Relaxed structures from a DFT study of one W atom on free-standing monolayer 1H-MoS2 with one S vacancy in the upper face, at 4% biaxial tension

They can include metastable forms and reference structures, such as a clean host or a free molecule. Learned potentials proposed many of the starting structures, and made any amorphous part.

A slab (Mo27S53W), relaxed in r2SCAN+rVV10:
81
Lattice="14.8468 8.5718 0 -14.8468 8.5718 0 0 0 17" pbc="T T F"
S 1.642 2.912 6.943
S -1.647 2.965 6.902
S 11.456 8.513 6.908
S -1.709 14.255 6.94
S 1.666 14.283 6.95
S 0.008 17.135 6.867
S 4.928 2.86 6.987
S -6.611 5.713 7.005
S -3.321 5.733 6.992
S 3.29 5.741 6.988
S 6.568 5.717 6.994
S 9.835 5.681 6.973
S -0.005 5.781 6.97
S -11.544 8.558 6.955
S -8.271 8.567 7.001
S -4.976 8.569 7.003
S -1.67 8.592 6.992
S 1.643 8.605 6.994
S 4.935 8.59 7.004
S 8.221 8.577 6.995
S -6.635 11.413 6.995
S -3.333 11.417 6.987
S -0.016 11.439 6.986
S 3.29 11.444 7
S 6.59 11.434 7.005
S 9.889 11.428 6.988
S 4.948 14.284 6.996
Mo -1.678 0.97 8.31
Mo 1.62 0.977 8.428
Mo -0.04 15.237 8.418
Mo -3.294 3.814 8.486
Mo 3.281 3.827 8.494
Mo 6.57 3.809 8.512
Mo 0.003 3.861 8.463
Mo -8.264 6.666 8.522
Mo -4.964 6.668 8.521
Mo -1.663 6.689 8.504
Mo 1.641 6.699 8.504
Mo 4.93 6.68 8.516
Mo 8.22 6.663 8.506
Mo -9.929 9.527 8.503
Mo -6.628 9.518 8.521
Mo -3.324 9.527 8.515
Mo -0.017 9.543 8.511
Mo 3.287 9.546 8.521
Mo 6.588 9.531 8.523
Mo 9.897 9.512 8.492
Mo -4.985 12.367 8.505
Mo -1.679 12.379 8.493
Mo 1.629 12.402 8.501
Mo 4.939 12.39 8.522
Mo 8.244 12.38 8.52
Mo -3.344 15.204 8.466
Mo 3.285 15.244 8.497
S -1.582 2.798 9.947
S 1.603 2.844 9.988
S 4.915 2.859 10.021
S -6.609 5.711 10.04
S -3.298 5.706 10.022
S -0.008 5.738 10.008
S 3.277 5.724 10.025
S 6.575 5.716 10.031
S 9.871 5.703 10.009
S 11.64 8.535 9.955
S -11.638 8.582 10
S -8.287 8.573 10.036
S -4.97 8.572 10.038
S -1.666 8.585 10.029
S 1.633 8.595 10.032
S 4.934 8.584 10.039
S 8.254 8.57 10.025
S -6.631 11.425 10.033
S -3.323 11.436 10.025
S 6.593 11.435 10.041
S 9.914 11.418 10.014
S -0.022 11.451 10.02
S 3.275 11.456 10.035
S -1.662 14.324 9.987
S 4.925 14.296 10.032
S 1.592 14.355 9.996
W 14.599 8.686 10.133

A slab (Mo27S53W), relaxed in r2SCAN+rVV10:
81
Lattice="14.8468 8.5718 0 -14.8468 8.5718 0 0 0 17" pbc="T T F"
S -1.688 2.957 6.946
S 1.686 2.96 6.944
S -11.443 8.554 6.945
S 11.441 8.555 6.944
S -1.72 14.203 6.942
S 1.72 14.202 6.942
S -4.977 2.873 7.011
S 4.975 2.873 7.012
S -9.883 5.706 7.026
S -6.6 5.72 7.012
S -0.001 5.733 7.026
S 6.598 5.719 7.012
S 9.882 5.706 7.025
S -3.317 5.757 7.003
S 3.315 5.758 7.003
S -8.204 8.565 7.003
S -4.95 8.572 7.017
S -1.655 8.569 7.012
S 1.653 8.569 7.012
S 4.948 8.572 7.016
S 8.201 8.565 7.002
S -6.595 11.427 7.012
S -3.329 11.393 7.002
S -0.001 11.397 7.011
S 3.328 11.392 7.002
S 6.594 11.427 7.012
S -0.001 0 7.289
Mo 1.876 1.086 8.441
Mo 12.969 9.654 8.444
Mo 0.001 14.973 8.438
Mo -6.616 3.819 8.529
Mo -0.001 3.815 8.518
Mo 6.614 3.819 8.53
Mo -3.32 3.867 8.511
Mo 3.319 3.868 8.512
Mo -8.231 6.672 8.533
Mo -4.956 6.676 8.537
Mo -1.664 6.681 8.533
Mo 1.661 6.681 8.533
Mo 4.954 6.676 8.537
Mo 8.229 6.671 8.532
Mo 11.543 6.666 8.517
Mo -9.84 9.513 8.512
Mo -6.589 9.525 8.537
Mo -3.305 9.515 8.536
Mo -0.001 9.506 8.529
Mo 3.303 9.514 8.537
Mo 6.587 9.525 8.536
Mo 9.837 9.513 8.51
Mo -1.69 12.336 8.51
Mo 1.689 12.335 8.51
Mo -4.955 12.364 8.532
Mo 4.954 12.363 8.533
Mo 3.302 15.236 8.517
W -14.844 8.568 9.764
S -4.966 2.866 10.024
S -1.678 2.881 10.034
S 1.676 2.882 10.033
S 4.964 2.867 10.025
S -9.899 5.714 10.034
S -0.001 5.715 10.035
S 9.897 5.715 10.033
S -11.516 8.583 10.033
S 11.511 8.583 10.033
S -0.001 11.411 10.024
S 1.656 14.25 10.032
S -1.656 14.252 10.031
S -6.602 5.715 10.056
S -3.311 5.736 10.056
S 3.309 5.737 10.056
S 6.6 5.715 10.056
S -8.226 8.57 10.056
S -4.95 8.572 10.058
S -1.65 8.57 10.056
S 1.648 8.57 10.056
S 4.948 8.572 10.058
S 8.223 8.57 10.055
S -6.598 11.431 10.056
S -3.314 11.41 10.054
S 3.312 11.409 10.055
S 6.596 11.431 10.055

A slab (Mo27S53W, net moment 2 μB), relaxed in r2SCAN+rVV10:
81
Lattice="14.8468 8.5718 0 -14.8468 8.5718 0 0 0 17" pbc="T T F"
S -11.235 8.405 6.803
S 11.233 8.405 6.804
S -6.542 5.7 6.996
S -3.28 5.717 7.04
S 3.277 5.717 7.041
S 6.54 5.7 6.996
S -0.001 5.913 6.991
S -8.103 8.531 6.962
S 8.101 8.532 6.962
S -4.882 8.572 7.013
S -1.643 8.636 7.048
S 1.64 8.636 7.048
S 4.88 8.571 7.013
S -9.87 11.431 6.993
S -6.59 11.405 6.992
S 6.588 11.405 6.992
S 9.868 11.431 6.992
S -3.284 11.453 7.022
S -0.001 11.472 7.05
S 3.282 11.453 7.022
S -5.035 14.217 6.975
S 5.032 14.217 6.974
S -1.634 14.299 7.008
S 1.632 14.299 7.008
S -1.656 2.868 7.07
S 1.654 2.869 7.07
S -0.001 17.133 7.07
Mo -12.648 9.363 8.392
Mo 12.647 9.363 8.392
Mo -3.342 3.812 8.546
Mo 3.34 3.812 8.547
Mo -11.442 6.631 8.466
Mo -8.181 6.64 8.501
Mo 8.179 6.64 8.501
Mo 11.439 6.631 8.466
Mo -4.916 6.671 8.54
Mo 4.914 6.671 8.54
Mo -9.734 9.475 8.464
Mo -6.533 9.505 8.516
Mo 6.531 9.505 8.516
Mo 9.732 9.476 8.465
Mo -8.242 12.365 8.511
Mo -4.975 12.36 8.52
Mo 4.973 12.36 8.519
Mo 8.239 12.365 8.51
Mo -0.001 15.263 8.535
Mo -0.001 4.239 8.619
Mo -1.651 6.748 8.58
Mo 1.649 6.748 8.58
Mo -3.287 9.567 8.553
Mo -0.001 9.584 8.574
Mo 3.285 9.566 8.553
Mo -1.658 12.425 8.555
Mo 1.656 12.425 8.555
W 0 1.772 8.662
S -9.837 5.682 10.016
S -6.574 5.694 10.037
S 6.571 5.694 10.037
S 9.835 5.682 10.016
S -11.307 8.469 10.044
S -8.147 8.536 10.025
S 8.145 8.537 10.026
S 11.305 8.47 10.045
S -9.845 11.389 10.022
S -6.6 11.408 10.038
S 6.598 11.409 10.038
S 9.843 11.39 10.022
S -1.673 14.385 10.025
S 1.671 14.385 10.025
S -1.696 2.754 10.093
S 1.694 2.754 10.094
S -3.307 5.706 10.073
S 3.304 5.706 10.073
S -4.915 8.576 10.062
S 4.913 8.576 10.062
S -1.663 8.651 10.093
S 1.661 8.651 10.093
S -3.314 11.473 10.065
S -0.001 11.495 10.08
S 3.312 11.473 10.065
S -0.001 5.951 10.197

A slab (Mo27S53W, net moment 2 μB), relaxed in r2SCAN+rVV10:
81
Lattice="14.8468 8.5718 0 -14.8468 8.5718 0 0 0 17" pbc="T T F"
S -1.881 2.735 6.929
S 1.887 2.696 6.897
S -11.254 8.428 6.889
S 11.36 8.45 6.919
S -1.623 8.875 6.925
S 9.709 11.289 6.942
S -3.149 5.649 7.048
S -9.793 5.658 7.003
S -6.508 5.677 7.013
S 3.273 5.685 7.007
S 6.558 5.659 7.013
S -0.044 6.009 6.96
S -8.099 8.51 6.996
S -4.872 8.549 7.011
S 4.909 8.539 7.011
S 8.137 8.485 6.998
S 1.665 8.676 6.999
S -9.817 11.373 7.015
S -6.571 11.392 7.008
S 6.568 11.378 7.009
S -3.308 11.509 7
S 3.32 11.455 6.993
S 0.035 11.563 6.991
S -5.008 14.249 7.006
S -1.663 14.321 6.966
S 1.717 14.322 6.963
S 0.041 0.114 7.181
W 0.113 2.364 8.439
Mo 0.02 15.204 8.443
Mo -3.605 3.564 8.516
Mo 3.375 3.755 8.513
Mo -1.29 4.625 8.477
Mo -11.426 6.629 8.509
Mo -8.143 6.617 8.526
Mo -4.864 6.644 8.525
Mo 4.91 6.625 8.529
Mo 8.184 6.611 8.53
Mo 11.487 6.638 8.517
Mo 1.676 6.77 8.502
Mo -1.584 7.138 8.51
Mo -12.722 9.384 8.46
Mo -9.732 9.431 8.518
Mo 9.76 9.422 8.524
Mo 12.857 9.381 8.484
Mo -6.51 9.489 8.53
Mo 6.544 9.471 8.531
Mo -3.273 9.63 8.526
Mo 3.3 9.57 8.523
Mo 0.02 9.696 8.516
Mo -8.216 12.329 8.534
Mo 8.215 12.322 8.532
Mo -4.965 12.381 8.53
Mo 4.968 12.353 8.526
Mo -1.644 12.462 8.515
Mo 1.697 12.453 8.509
S -1.757 2.687 10.032
S -3.127 5.636 9.969
S -9.808 5.666 10.041
S -6.507 5.68 10.046
S 3.252 5.672 10.026
S -0.043 5.977 10.028
S -4.868 8.546 10.045
S 4.901 8.541 10.046
S 1.657 8.662 10.03
S -9.835 11.362 10.037
S -3.294 11.515 10.049
S 3.306 11.463 10.047
S 0.037 11.57 10.037
S -4.996 14.256 10.048
S -1.622 14.368 10.021
S 1.668 14.367 10.01
S 1.789 2.58 10.067
S 6.555 5.661 10.052
S -11.298 8.439 10.085
S -8.112 8.51 10.054
S 8.145 8.487 10.06
S 11.398 8.459 10.087
S -1.614 8.864 10.111
S 9.731 11.287 10.111
S -6.569 11.39 10.056
S 6.564 11.38 10.052

A slab (Mo27S53W, net moment 2 μB), relaxed in r2SCAN+rVV10:
81
Lattice="14.8468 8.5718 0 -14.8468 8.5718 0 0 0 17" pbc="T T F"
S -2.06 2.565 6.543
S 1.888 2.79 6.725
S 11.338 8.368 6.707
S -14.77 8.555 6.835
S -1.629 14.223 6.8
S 1.686 14.291 6.841
S -9.834 5.741 6.941
S 6.562 5.662 6.932
S 8.154 8.513 6.864
S -11.436 8.553 6.86
S 4.939 8.58 6.934
S -3.3 11.4 6.92
S 6.596 11.446 6.928
S 9.785 11.391 6.873
S 0.037 11.452 6.919
S 3.332 11.48 6.909
S -5.034 14.171 6.852
S -6.507 5.74 7.002
S 3.28 5.772 6.998
S -8.198 8.549 6.986
S -4.907 8.496 7.022
S -1.6 8.623 6.993
S 1.672 8.607 6.998
S -6.604 11.345 6.953
S -9.845 11.414 6.956
S -3.161 5.72 7.118
S -0.003 5.513 7.524
W -0.166 2.778 7.812
Mo 13.008 9.26 8.124
Mo 9.818 9.43 8.347
Mo -13.076 9.483 8.308
Mo -3.351 15.131 8.305
Mo 0.001 15.237 8.289
Mo -3.382 3.596 8.421
Mo 8.222 6.619 8.402
Mo -11.537 6.693 8.413
Mo 6.589 9.518 8.43
Mo -4.965 12.34 8.429
Mo -1.632 12.404 8.403
Mo 1.677 12.44 8.418
Mo 4.966 12.413 8.445
Mo 3.39 3.849 8.455
Mo -8.203 6.661 8.502
Mo 4.967 6.679 8.472
Mo -9.875 9.506 8.48
Mo -6.568 9.485 8.516
Mo -3.276 9.562 8.494
Mo 0.034 9.623 8.498
Mo 3.337 9.613 8.457
Mo -8.228 12.339 8.475
Mo 8.248 12.362 8.457
Mo -4.862 6.619 8.561
Mo 1.77 6.828 8.632
Mo -1.58 6.93 8.689
Mo -0.762 4.454 9.544
S -1.83 2.376 9.829
S 1.456 2.927 9.805
S 11.499 8.409 9.802
S -1.631 14.359 9.845
S 8.232 8.519 9.918
S 9.843 11.292 9.938
S -4.955 14.25 9.901
S 1.6 14.393 9.887
S -9.906 5.734 9.968
S -6.551 5.673 10.021
S 3.389 5.721 10.035
S 6.624 5.699 9.966
S -4.897 8.549 10.036
S -11.589 8.562 9.959
S -8.237 8.556 10.023
S 4.974 8.605 9.971
S 1.757 8.784 10.041
S -9.887 11.412 10.003
S -6.575 11.407 9.999
S 6.596 11.422 9.962
S -3.288 11.496 9.958
S 0.028 11.548 9.962
S 3.32 11.518 9.965
S -3.003 5.461 10.101
S -1.642 8.833 10.096
S 0.154 6.391 10.457

A slab (Mo27S53W, net moment 4 μB), relaxed in r2SCAN+rVV10:
81
Lattice="14.8468 8.5718 0 -14.8468 8.5718 0 0 0 17" pbc="T T F"
S -2.056 2.567 6.543
S 1.895 2.79 6.723
S 11.34 8.37 6.707
S -14.766 8.56 6.838
S -1.625 14.227 6.801
S 1.689 14.294 6.842
S -9.829 5.742 6.942
S 6.565 5.664 6.933
S 8.156 8.515 6.865
S -11.429 8.554 6.86
S 4.942 8.582 6.934
S -3.296 11.403 6.921
S 6.599 11.448 6.929
S 9.788 11.393 6.873
S 0.041 11.455 6.919
S 3.336 11.482 6.91
S -5.031 14.173 6.853
S -6.503 5.742 7.003
S 3.283 5.773 6.999
S -8.192 8.55 6.987
S -4.903 8.498 7.023
S -1.597 8.627 6.994
S 1.675 8.61 6.999
S -6.6 11.347 6.954
S -9.839 11.415 6.956
S -3.158 5.722 7.119
S -0.002 5.52 7.519
W -0.16 2.775 7.811
Mo 13.009 9.262 8.123
Mo 9.821 9.432 8.347
Mo -13.067 9.484 8.308
Mo -3.348 15.134 8.305
Mo 0.004 15.24 8.29
Mo -3.378 3.598 8.421
Mo 8.225 6.621 8.402
Mo -11.532 6.695 8.414
Mo 6.593 9.52 8.431
Mo -4.961 12.342 8.43
Mo -1.628 12.407 8.404
Mo 1.68 12.443 8.419
Mo 4.97 12.415 8.446
Mo 3.394 3.848 8.455
Mo -8.199 6.662 8.504
Mo 4.971 6.681 8.473
Mo -9.869 9.507 8.481
Mo -6.563 9.487 8.517
Mo -3.273 9.565 8.496
Mo 0.037 9.627 8.499
Mo 3.341 9.615 8.458
Mo -8.224 12.341 8.475
Mo 8.252 12.363 8.458
Mo -4.858 6.621 8.562
Mo 1.771 6.831 8.633
Mo -1.577 6.933 8.69
Mo -0.757 4.456 9.537
S -1.824 2.379 9.828
S 1.46 2.927 9.805
S 11.501 8.411 9.803
S -1.628 14.362 9.846
S 8.236 8.521 9.919
S 9.847 11.293 9.939
S -4.952 14.252 9.902
S 1.604 14.396 9.888
S -9.902 5.735 9.97
S -6.546 5.674 10.023
S 3.391 5.722 10.035
S 6.627 5.701 9.967
S -11.582 8.564 9.961
S -8.231 8.557 10.025
S -4.892 8.551 10.038
S 4.977 8.607 9.971
S 1.759 8.787 10.042
S -9.883 11.413 10.003
S -6.571 11.409 10
S 6.6 11.423 9.963
S -3.284 11.499 9.959
S 3.324 11.52 9.966
S 0.032 11.552 9.963
S -2.997 5.462 10.102
S -1.638 8.837 10.097
S 0.156 6.392 10.457

A slab (Mo27S53W), relaxed in r2SCAN+rVV10:
81
Lattice="14.8468 8.5718 0 -14.8468 8.5718 0 0 0 17" pbc="T T F"
S -6.602 5.715 6.945
S -3.311 5.736 6.945
S 3.309 5.737 6.944
S 6.6 5.715 6.944
S -8.226 8.57 6.945
S -4.95 8.572 6.942
S -1.65 8.569 6.944
S 1.648 8.569 6.944
S 4.948 8.572 6.942
S 8.223 8.57 6.946
S -6.598 11.431 6.945
S -3.314 11.41 6.944
S 3.312 11.409 6.945
S 6.596 11.431 6.945
S -4.966 2.866 6.977
S -1.678 2.879 6.967
S 1.676 2.882 6.966
S 4.964 2.866 6.975
S -9.898 5.714 6.965
S -0.001 5.714 6.966
S 9.897 5.715 6.966
S -11.515 8.583 6.966
S 11.511 8.584 6.968
S -0.001 11.41 6.975
S 1.658 14.249 6.965
S -1.658 14.252 6.965
W -0.004 0.008 7.232
Mo -6.616 3.819 8.471
Mo -0.001 3.813 8.482
Mo 6.614 3.819 8.47
Mo -3.32 3.867 8.489
Mo 3.319 3.867 8.488
Mo -8.232 6.671 8.467
Mo -4.956 6.676 8.464
Mo -1.664 6.68 8.467
Mo 1.662 6.68 8.467
Mo 4.954 6.676 8.463
Mo 8.229 6.671 8.467
Mo 11.543 6.666 8.481
Mo -9.84 9.513 8.488
Mo -6.589 9.525 8.464
Mo -3.305 9.515 8.463
Mo -0.001 9.506 8.47
Mo 3.303 9.514 8.464
Mo 6.586 9.525 8.464
Mo 9.837 9.513 8.49
Mo -1.689 12.336 8.488
Mo 1.688 12.335 8.488
Mo -4.955 12.364 8.467
Mo 4.953 12.363 8.467
Mo 3.302 15.235 8.481
Mo 1.876 1.085 8.557
Mo 12.964 9.656 8.562
Mo 0.002 14.979 8.552
S -0.002 0 9.709
S -4.978 2.873 9.989
S 4.976 2.873 9.988
S -9.884 5.706 9.974
S -6.601 5.72 9.988
S -0.001 5.732 9.973
S 6.598 5.719 9.988
S 9.883 5.706 9.974
S -3.318 5.757 9.998
S 3.315 5.758 9.997
S -8.204 8.566 9.997
S -4.95 8.572 9.983
S -1.655 8.569 9.988
S 1.652 8.569 9.988
S 4.948 8.572 9.984
S 8.201 8.565 9.998
S -6.595 11.427 9.988
S -3.328 11.394 9.997
S -0.001 11.398 9.988
S 3.327 11.393 9.997
S 6.593 11.427 9.989
S -1.688 2.959 10.057
S 1.687 2.958 10.055
S -11.443 8.553 10.055
S 11.438 8.552 10.058
S -1.716 14.206 10.053
S 1.716 14.204 10.054

A slab (Mo27S53W, net moment 2 μB), relaxed in r2SCAN+rVV10:
81
Lattice="14.8468 8.5718 0 -14.8468 8.5718 0 0 0 17" pbc="T T F"
S -1.605 3.067 6.774
S -6.607 5.717 6.834
S -3.31 5.748 6.847
S 3.29 5.695 6.839
S 6.587 5.699 6.832
S 11.385 8.423 6.774
S -8.259 8.559 6.833
S -4.951 8.588 6.822
S -1.644 8.585 6.832
S 1.65 8.586 6.827
S 4.932 8.562 6.822
S 8.211 8.56 6.847
S -9.912 11.411 6.843
S -6.613 11.417 6.827
S -3.29 11.443 6.839
S 0.006 11.447 6.843
S 3.302 11.44 6.833
S 6.589 11.431 6.834
S 1.616 2.768 6.925
S 0.029 5.736 6.863
S -11.602 8.55 6.899
S 9.899 11.425 6.868
S -4.956 14.246 6.863
S 1.639 14.34 6.899
S 4.925 14.297 6.861
S -1.592 14.356 6.925
Mo 13.417 9.394 7.391
Mo -4.961 6.697 8.346
Mo 4.938 6.657 8.346
Mo -6.606 9.519 8.344
Mo -3.298 9.534 8.347
Mo 3.298 9.529 8.344
Mo 6.564 9.515 8.347
Mo 3.303 3.795 8.375
Mo -3.328 3.868 8.38
Mo 0.038 3.864 8.413
Mo 8.222 6.642 8.361
Mo -8.249 6.665 8.358
Mo -1.643 6.698 8.361
Mo 1.664 6.695 8.358
Mo -9.886 9.509 8.371
Mo 0.005 9.537 8.351
Mo 9.831 9.515 8.38
Mo -8.26 12.367 8.351
Mo -4.969 12.351 8.358
Mo -1.637 12.381 8.375
Mo 1.666 12.375 8.371
Mo 4.948 12.379 8.358
Mo 8.239 12.384 8.356
Mo -3.33 15.174 8.413
Mo 3.297 15.237 8.418
Mo -13.141 9.467 8.487
Mo 0.076 15.214 8.487
W 13.259 9.486 9.576
S 1.69 2.863 9.926
S -6.6 5.722 9.869
S 3.305 5.718 9.874
S 6.577 5.697 9.871
S -3.327 5.779 9.871
S 0.031 5.788 9.892
S -8.231 8.563 9.876
S -4.953 8.59 9.865
S -1.648 8.595 9.871
S 1.657 8.595 9.871
S 4.929 8.562 9.865
S 8.176 8.559 9.871
S -9.888 11.419 9.879
S -6.617 11.407 9.871
S -3.301 11.418 9.874
S 0.011 11.421 9.879
S 3.314 11.414 9.876
S 6.589 11.422 9.869
S 9.871 11.442 9.871
S -4.999 14.219 9.892
S -1.637 14.244 9.926
S 4.972 14.27 9.894
S -11.462 8.566 9.955
S 1.695 14.211 9.956
S -1.653 3.171 10.076
S 11.271 8.414 10.076
S 0.322 16.955 10.226

A slab (Mo27S53W), relaxed in r2SCAN+rVV10:
81
Lattice="14.8468 8.5718 0 -14.8468 8.5718 0 0 0 17" pbc="T T F"
S -0.959 3.125 6.337
S 0.009 5.837 7.321
S 1.799 2.744 7.363
S 3.33 5.716 7.379
S 6.61 5.685 7.426
S -11.541 8.507 7.449
S -8.245 8.542 7.439
S 8.253 8.508 7.437
S 11.616 8.472 7.44
S -4.978 8.606 7.447
S -1.664 8.616 7.413
S 1.669 8.599 7.387
S 4.971 8.567 7.41
S 10.026 11.326 7.409
S -9.864 11.391 7.422
S -6.611 11.409 7.441
S -3.307 11.42 7.449
S 0.01 11.432 7.439
S 3.303 11.429 7.422
S 6.618 11.418 7.43
S -6.597 5.722 7.468
S -3.387 5.824 7.456
S -4.944 14.227 7.481
S -1.646 14.274 7.513
S 1.581 14.312 7.511
S 4.926 14.269 7.451
Mo -2.423 2.243 7.702
Mo 0.077 3.816 8.648
Mo 3.326 3.806 8.903
Mo -1.661 6.713 8.909
Mo 1.663 6.682 8.876
Mo 4.955 6.655 8.922
Mo 0.016 9.523 8.929
Mo 3.313 9.514 8.924
Mo 6.613 9.501 8.941
Mo 4.952 12.354 8.945
Mo -8.262 6.648 8.964
Mo 8.233 6.618 8.971
Mo -4.984 6.758 9.005
Mo 9.875 9.387 8.981
Mo -13.05 9.523 9.01
Mo -9.878 9.486 8.956
Mo -6.62 9.525 8.969
Mo -3.314 9.532 8.961
Mo -4.97 12.33 8.978
Mo -1.649 12.327 8.985
Mo 1.665 12.349 8.975
Mo -8.254 12.362 8.952
Mo 8.251 12.361 8.95
Mo 3.284 15.209 8.988
Mo -3.557 4.098 9.093
Mo -3.321 15.116 9.056
Mo -0.042 15.133 9.109
W 13.166 8.917 9.281
S -1.691 2.737 9.887
S 0.004 5.634 10.307
S 1.609 2.92 10.367
S 3.286 5.715 10.417
S 1.663 8.544 10.43
S -1.621 8.58 10.446
S 4.952 8.555 10.445
S -6.624 5.696 10.484
S 6.565 5.69 10.47
S -11.477 8.543 10.519
S -8.252 8.547 10.487
S 8.207 8.519 10.49
S -4.975 8.637 10.51
S -9.913 11.416 10.454
S -6.635 11.409 10.492
S -3.308 11.388 10.499
S 0.022 11.379 10.478
S 3.322 11.387 10.469
S 6.604 11.417 10.46
S 9.825 11.377 10.498
S -5.006 14.185 10.524
S 4.946 14.247 10.479
S -3.287 5.921 10.582
S -14.647 8.491 10.575
S -1.659 14.144 10.585
S 1.678 14.202 10.556
S 11.398 8.386 10.663

A slab (Mo27S53W, net moment 2 μB), relaxed in r2SCAN+rVV10:
81
Lattice="14.8468 8.5718 0 -14.8468 8.5718 0 0 0 17" pbc="T T F"
S -5.15 14.153 6.849
S -1.671 3.099 6.919
S 6.476 5.626 6.905
S -6.514 5.681 6.931
S 3.235 5.672 6.929
S 0.011 5.801 6.937
S -3.255 5.993 6.855
S 8.075 8.436 6.854
S 11.41 8.416 6.905
S -8.217 8.517 6.922
S 4.904 8.527 6.921
S 1.653 8.614 6.93
S -4.929 8.651 6.916
S -1.605 8.709 6.92
S -9.95 11.357 6.929
S -6.651 11.379 6.91
S 3.384 11.399 6.946
S 6.681 11.398 6.936
S -3.254 11.512 6.931
S 1.869 14.225 6.943
S 1.601 2.724 6.997
S -4.782 2.781 6.989
S -9.784 5.663 6.955
S -11.514 8.475 6.967
S 0.049 11.515 6.959
S -1.52 14.53 7.013
Mo -2.908 1.735 8.449
Mo -6.506 3.777 8.447
Mo -3.213 4.256 8.448
Mo 4.881 6.612 8.437
Mo 8.103 6.56 8.434
Mo -4.906 6.764 8.441
Mo -1.627 6.836 8.448
Mo 9.606 9.275 8.442
Mo -6.603 9.514 8.437
Mo 6.562 9.458 8.44
Mo -3.272 9.614 8.44
Mo -8.313 12.316 8.434
Mo -5.013 12.338 8.436
Mo 3.261 3.76 8.453
Mo 0.027 3.911 8.47
Mo 11.181 6.455 8.45
Mo -11.394 6.593 8.513
Mo -8.15 6.625 8.456
Mo 1.642 6.713 8.45
W 13.259 7.931 8.505
Mo -9.858 9.456 8.452
Mo 3.315 9.504 8.453
Mo 0.033 9.608 8.457
Mo 1.775 12.341 8.497
Mo 5.05 12.332 8.466
Mo -1.609 12.465 8.468
Mo -13.06 9.42 8.557
Mo 0.429 15.009 8.603
S -4.772 2.772 9.903
S 1.627 2.835 9.993
S -1.679 3.099 9.995
S -9.733 5.65 10
S 6.48 5.625 9.961
S -6.5 5.681 9.963
S 3.252 5.681 9.963
S 0.009 5.817 9.975
S -3.26 5.997 10.035
S 8.068 8.433 10.02
S 11.353 8.405 9.999
S -11.426 8.527 10.034
S -8.197 8.529 9.971
S 4.914 8.516 9.963
S 1.656 8.607 9.976
S -4.932 8.654 9.959
S -1.618 8.707 9.976
S -9.931 11.372 9.961
S -6.652 11.381 9.958
S 3.41 11.363 9.995
S 6.699 11.381 9.964
S -3.272 11.495 9.959
S 0.034 11.49 9.985
S -5.166 14.146 10.029
S -1.645 14.417 9.975
S 0.178 16.993 10.007
S 1.958 14.137 10.151

A slab (Mo27S53W), relaxed in r2SCAN+rVV10:
81
Lattice="14.8468 8.5718 0 -14.8468 8.5718 0 0 0 17" pbc="T T F"
S -1.665 2.909 6.941
S 1.626 2.954 6.905
S -11.474 8.502 6.904
S 14.817 8.554 6.87
S 1.685 14.249 6.943
S 4.936 2.85 6.988
S -6.589 5.708 6.994
S -3.312 5.734 6.988
S 3.3 5.724 6.994
S 6.59 5.706 7.005
S 9.88 5.704 6.998
S -0.016 5.772 6.973
S 11.519 8.547 6.952
S -8.24 8.567 6.994
S -4.956 8.582 7.004
S -1.663 8.597 6.996
S 1.649 8.584 6.994
S 4.954 8.561 7.005
S 8.248 8.558 7.001
S -6.611 11.426 7.005
S -3.311 11.436 7.001
S -0.005 11.431 6.989
S 3.309 11.409 6.989
S 6.613 11.405 6.995
S 9.897 11.424 6.988
S 4.99 14.244 6.972
S -1.683 14.274 6.954
Mo 1.661 0.958 8.31
Mo -1.648 0.974 8.422
Mo 0.019 15.232 8.426
Mo -3.304 3.821 8.494
Mo 3.272 3.804 8.489
Mo 6.582 3.8 8.52
Mo -0.026 3.851 8.465
Mo -8.241 6.654 8.506
Mo -4.952 6.672 8.516
Mo -1.663 6.691 8.506
Mo 1.642 6.679 8.506
Mo 4.943 6.659 8.523
Mo 8.243 6.658 8.522
Mo 11.542 6.664 8.499
Mo -9.916 9.504 8.488
Mo -6.609 9.523 8.522
Mo -3.308 9.538 8.522
Mo -0.004 9.534 8.513
Mo 3.302 9.52 8.517
Mo 6.606 9.51 8.522
Mo 9.907 9.518 8.503
Mo -4.96 12.381 8.522
Mo -1.65 12.393 8.504
Mo 1.656 12.373 8.495
Mo 4.963 12.359 8.506
Mo 8.254 12.373 8.512
Mo 3.323 15.196 8.465
S -1.628 2.835 9.988
S 1.557 2.784 9.952
S 4.912 2.836 10.014
S -4.937 2.851 10.021
S -6.597 5.708 10.031
S -3.3 5.716 10.026
S -0.014 5.729 10.009
S 3.277 5.697 10.024
S 6.589 5.703 10.041
S 9.901 5.716 10.033
S -11.654 8.529 9.95
S -8.275 8.562 10.024
S -4.956 8.576 10.039
S -1.655 8.586 10.034
S 1.645 8.577 10.032
S 4.949 8.564 10.039
S 8.266 8.565 10.036
S 11.618 8.575 9.999
S -6.614 11.426 10.041
S -3.297 11.447 10.037
S 0 11.443 10.022
S 3.301 11.429 10.027
S 6.609 11.417 10.034
S -1.613 14.345 10
S 1.642 14.318 9.99
S 4.954 14.267 10.01
W 0.212 0.131 10.13
